Relaxed surfaces of PdLi2 (P6/mmm)

Miller indices refer to the conventional cell with roughly a = 4.2 Å, c = 2.7 Å. A slab's termination, or an adsorbate's site, needn't be the most stable one. Unless it was free, the lattice is the bulk crystal's, which may come from another functional.

A (10-10) slab (8 Li and 4 Pd atoms), relaxed in r2SCAN with the first 4 atoms held:
12
Lattice="2.6821 0 0 0 4.2244 0 0 0 27.6941" pbc="T T F"
Pd 0 0 12.018
Li 1.341 2.112 13.237
Li 1.341 0 14.457
Pd 0 2.112 15.676
Li 1.341 0 7.124
Pd 0 2.112 8.378
Li 1.341 0 9.568
Li 1.341 2.112 10.782
Li 1.341 0 16.913
Li 1.341 2.112 18.127
Pd 0 0 19.316
Li 1.341 2.112 20.57

A (11-20) slab (32 Li and 16 Pd atoms), relaxed in r2SCAN with the first 18 atoms held:
48
Lattice="2.6821 0 0 0 14.6336 0 0 0 31.1774" pbc="T T F"
Li 1.341 1.219 13.477
Pd 0 3.658 13.477
Li 1.341 6.097 13.477
Li 1.341 8.536 13.477
Pd 0 10.975 13.477
Li 1.341 13.414 13.477
Pd 0 0 15.589
Li 1.341 2.439 15.589
Li 1.341 4.878 15.589
Pd 0 7.317 15.589
Li 1.341 9.756 15.589
Li 1.341 12.195 15.589
Li 1.341 1.219 17.701
Pd 0 3.658 17.701
Li 1.341 6.097 17.701
Li 1.341 8.536 17.701
Pd 0 10.975 17.701
Li 1.341 13.414 17.701
Li 1.341 2.415 7.271
Li 1.341 12.218 7.271
Pd 0 0 7.481
Li 1.341 5.828 8.967
Li 1.341 8.805 8.967
Pd 0 3.55 9.336
Pd 0 11.084 9.336
Li 1.341 1.187 9.381
Li 1.341 13.447 9.381
Pd 0 7.317 11.007
Li 1.341 4.954 11.294
Li 1.341 9.68 11.294
Li 1.341 2.487 11.429
Li 1.341 12.147 11.429
Pd 0 0 11.476
Li 1.341 4.83 19.749
Pd 0 7.317 19.702
Li 1.341 9.804 19.749
Li 1.341 2.363 19.883
Li 1.341 12.271 19.883
Pd 0 0 20.171
Pd 0 3.767 21.841
Li 1.341 6.13 21.797
Li 1.341 8.504 21.797
Pd 0 10.867 21.841
Li 1.341 1.489 22.211
Li 1.341 13.145 22.211
Pd 0 7.317 23.697
Li 1.341 4.901 23.906
Li 1.341 9.732 23.906

A (11-21) slab (40 Li and 20 Pd atoms), relaxed in r2SCAN with the first 28 atoms held:
60
Lattice="6.8279 0 0 0 7.3168 0 0 0 30.8739" pbc="T T F"
Li 6.575 1.219 12.118
Li 3.161 2.439 12.118
Li 3.161 4.878 12.118
Li 6.575 6.097 12.118
Pd 4.214 0 12.948
Pd 0.8 3.658 12.948
Li 1.854 1.219 13.778
Li 5.268 2.439 13.778
Li 5.268 4.878 13.778
Li 1.854 6.097 13.778
Pd 6.321 0 14.607
Pd 2.907 3.658 14.607
Li 3.961 1.219 15.437
Li 0.547 2.439 15.437
Li 0.547 4.878 15.437
Li 3.961 6.097 15.437
Pd 1.601 0 16.267
Pd 5.015 3.658 16.267
Li 6.068 1.219 17.096
Li 2.654 2.439 17.096
Li 2.654 4.878 17.096
Li 6.068 6.097 17.096
Pd 3.708 0 17.926
Pd 0.294 3.658 17.926
Li 1.347 1.219 18.756
Li 4.761 2.439 18.756
Li 4.761 4.878 18.756
Li 1.347 6.097 18.756
Li 3.565 4.799 7.153
Li 0.151 6.176 7.153
Li 2.862 1.772 7.883
Li 6.276 1.886 7.883
Pd 1.246 3.953 8.098
Pd 4.66 7.022 8.098
Li 5.741 4.604 8.963
Li 2.327 6.371 8.963
Pd 3.384 3.804 9.664
Pd 6.798 7.171 9.664
Li 4.584 1.449 10.147
Li 1.17 2.209 10.147
Li 1.068 4.783 10.52
Li 4.482 6.193 10.52
Pd 5.476 3.677 11.371
Pd 2.062 7.298 11.371
Pd 5.86 0.019 19.503
Pd 2.446 3.639 19.503
Li 3.44 1.124 20.354
Li 0.026 2.534 20.354
Li 6.752 5.108 20.727
Li 3.338 5.868 20.727
Pd 1.124 0.145 21.21
Pd 4.538 3.513 21.21
Li 5.595 0.945 21.911
Li 2.182 2.713 21.911
Pd 3.262 0.294 22.776
Pd 6.676 3.364 22.776
Li 1.646 5.431 22.991
Li 5.06 5.545 22.991
Li 0.943 1.141 23.72
Li 4.357 2.517 23.72

A (21-30) slab (20 Li and 10 Pd atoms), relaxed in r2SCAN with the first 12 atoms held:
30
Lattice="2.6821 0 0 0 11.1766 0 0 0 27.6465" pbc="T T F"
Li 1.341 0 11.288
Pd 0 8.782 11.749
Li 1.341 6.387 12.21
Li 1.341 3.992 12.671
Pd 0 1.597 13.132
Li 1.341 10.378 13.593
Li 1.341 7.983 14.054
Pd 0 5.588 14.515
Li 1.341 3.193 14.976
Li 1.341 0.798 15.436
Pd 0 9.58 15.897
Li 1.341 7.185 16.358
Li 1.341 10.482 7.217
Li 1.341 5.829 7.839
Pd 0 8.161 7.806
Li 1.341 2.899 8.324
Pd 0 0.717 9.072
Li 1.341 9.55 9.504
Li 1.341 7.16 9.882
Pd 0 4.728 10.041
Li 1.341 2.436 10.761
Li 1.341 4.749 16.886
Pd 0 2.457 17.606
Li 1.341 0.025 17.765
Li 1.341 8.811 18.142
Pd 0 6.468 18.574
Li 1.341 4.286 19.323
Li 1.341 1.356 19.808
Pd 0 10.201 19.841
Li 1.341 7.88 20.43

A (20-21) slab (20 Li and 10 Pd atoms), relaxed in r2SCAN with the first 12 atoms held:
30
Lattice="4.2244 0 0 2.1122 6.4929 0 0 0 28.3846" pbc="T T F"
Li 4.224 6.381 11.674
Pd 2.112 4.586 11.925
Li 4.224 2.791 12.177
Li 2.112 2.104 13.185
Pd 4.224 0.309 13.437
Li 4.224 5.007 13.689
Li 2.112 4.32 14.696
Pd 4.224 2.525 14.948
Li 2.112 0.73 15.2
Li 4.224 0.043 16.207
Pd 4.224 4.741 16.459
Li 2.112 2.946 16.711
Li 2.112 6.122 6.978
Li 2.112 2.726 7.271
Pd 4.224 4.352 7.609
Li 4.224 1.994 8.738
Pd 2.112 0.192 8.872
Li 2.112 4.801 9.131
Li 4.224 4.216 10.193
Pd 2.112 2.362 10.417
Li 4.224 0.533 10.656
Li 4.224 2.301 17.729
Pd 2.112 0.472 17.967
Li 2.112 5.111 18.192
Li 4.224 4.525 19.254
Pd 2.112 2.642 19.513
Li 4.224 0.84 19.647
Pd 2.112 4.975 20.775
Li 2.112 0.108 21.114
Li 4.224 3.205 21.407

A (30-31) slab (20 Li and 10 Pd atoms), relaxed in r2SCAN with the first 10 atoms held:
30
Lattice="4.2244 0 0 2.1122 8.8389 0 0 0 25.3811" pbc="T T F"
Pd 2.112 5.811 11.025
Li 2.112 1.139 11.58
Li 4.224 4.085 11.58
Pd 2.112 8.252 12.135
Li 2.112 3.58 12.691
Li 4.224 6.527 12.691
Pd 4.224 1.855 13.246
Li 2.112 0.129 13.801
Li 2.112 6.022 13.801
Pd 4.224 4.296 14.356
Li 2.116 8.712 7.054
Li 2.115 5.567 7.905
Pd 4.229 7.246 7.959
Li 4.228 2.727 8.129
Pd 2.119 0.927 8.822
Li 2.117 7.989 9.404
Li 4.225 5.203 9.48
Pd 2.111 3.396 9.85
Li 4.226 1.66 10.388
Li 4.228 7.623 10.511
Li 2.108 2.483 14.87
Li 2.111 8.447 14.994
Pd 4.225 6.711 15.531
Li 2.112 4.904 15.902
Li 4.22 2.118 15.977
Pd 2.105 0.341 16.559
Li 2.109 7.379 17.252
Pd 2.108 2.86 17.422
Li 4.222 4.539 17.476
Li 4.221 1.395 18.327
